Relaxed point defects in GaAl3O6 (Ia-3)

Each is one defect in a periodic cell, named by the atoms that it adds and removes. Nearby atoms may have rearranged, and its site needn't be the most stable one. Unless it was free, the lattice is the bulk crystal's, which may come from another functional.

One O vacancy (Al24Ga8O47), relaxed in r2SCANh:
79
Lattice="0 0 -8.9577 0 8.9577 0 8.9577 8.9577 -8.9577" pbc="T T T"
O 8.013 10.337 -16.887
O 7.942 14.374 -16.53
Al 8.655 8.974 -15.677
Ga 6.747 15.654 -15.681
O 7.917 12.477 -14.826
O 8.001 16.528 -14.46
O 7.562 9.979 -14.395
O 5.866 14.438 -14.399
Al 8.954 11.202 -13.76
Al 6.72 8.644 -13.445
Al 6.718 13.11 -13.439
Al 4.446 11.237 -13.124
Al 8.945 15.673 -13.118
O 5.853 9.986 -12.497
O 7.561 14.46 -12.489
O 3.512 5.894 -12.423
O 5.436 7.574 -12.432
O 7.989 12.047 -12.416
O 3.438 9.917 -12.169
O 5.483 12.485 -12.06
O 7.927 8.008 -12.047
Al 4.145 4.479 -11.189
Ga 2.228 6.714 -11.182
Al 4.79 8.961 -11.228
Ga 6.711 11.195 -11.198
Al 8.631 13.43 -11.195
Ga 6.719 15.674 -11.201
O 3.446 8.027 -10.371
O 5.498 14.385 -10.359
O 7.926 9.909 -10.333
O 5.413 10.338 -10
O 3.512 12.032 -9.978
O 8.002 14.822 -9.984
O 3.085 5.491 -9.914
O 5.861 7.927 -9.922
O 1.396 9.989 -9.903
O 7.558 12.41 -9.918
Al 4.482 6.697 -9.304
Al 2.236 8.663 -8.953
Al 6.733 9.264 -8.972
Al 6.723 13.745 -8.959
Al 2.217 4.131 -8.913
Al 0.004 6.712 -8.64
Al 4.465 11.189 -8.643
O 1.394 5.529 -8.006
O 3.525 7.531 -7.97
O 7.584 7.923 -8.015
O 3.138 9.959 -7.978
O 5.867 12.4 -8.009
O 0.937 3.125 -7.932
O 5.444 5.862 -7.949
O 3.461 3.543 -7.563
O 1.037 8.027 -7.57
O 5.529 9.886 -7.584
Al 4.206 8.855 -6.848
Al 0.336 4.429 -6.742
Ga 2.221 6.733 -6.721
Ga 6.724 11.192 -6.728
Al 4.797 13.453 -6.736
Ga 2.584 11.16 -6.35
O 3.459 5.486 -5.873
O 5.507 7.97 -5.899
O 1.02 9.901 -5.814
O 0.964 5.894 -5.498
O 3.118 8.074 -5.475
O 5.403 12.02 -5.518
O 1.358 3.484 -5.394
Al 4.488 6.723 -4.804
Al 2.212 4.828 -4.464
Al 2.147 9.255 -4.455
O 3.069 3.487 -3.499
O 1.375 7.915 -3.525
O 0.917 1.382 -3.421
O 1.008 5.44 -3.082
Ga 2.212 2.255 -2.241
Al 0.299 8.96 -2.218
O 1.013 3.526 -1.397
O 0.947 7.579 -1.021
Al 0.017 2.261 -0.279
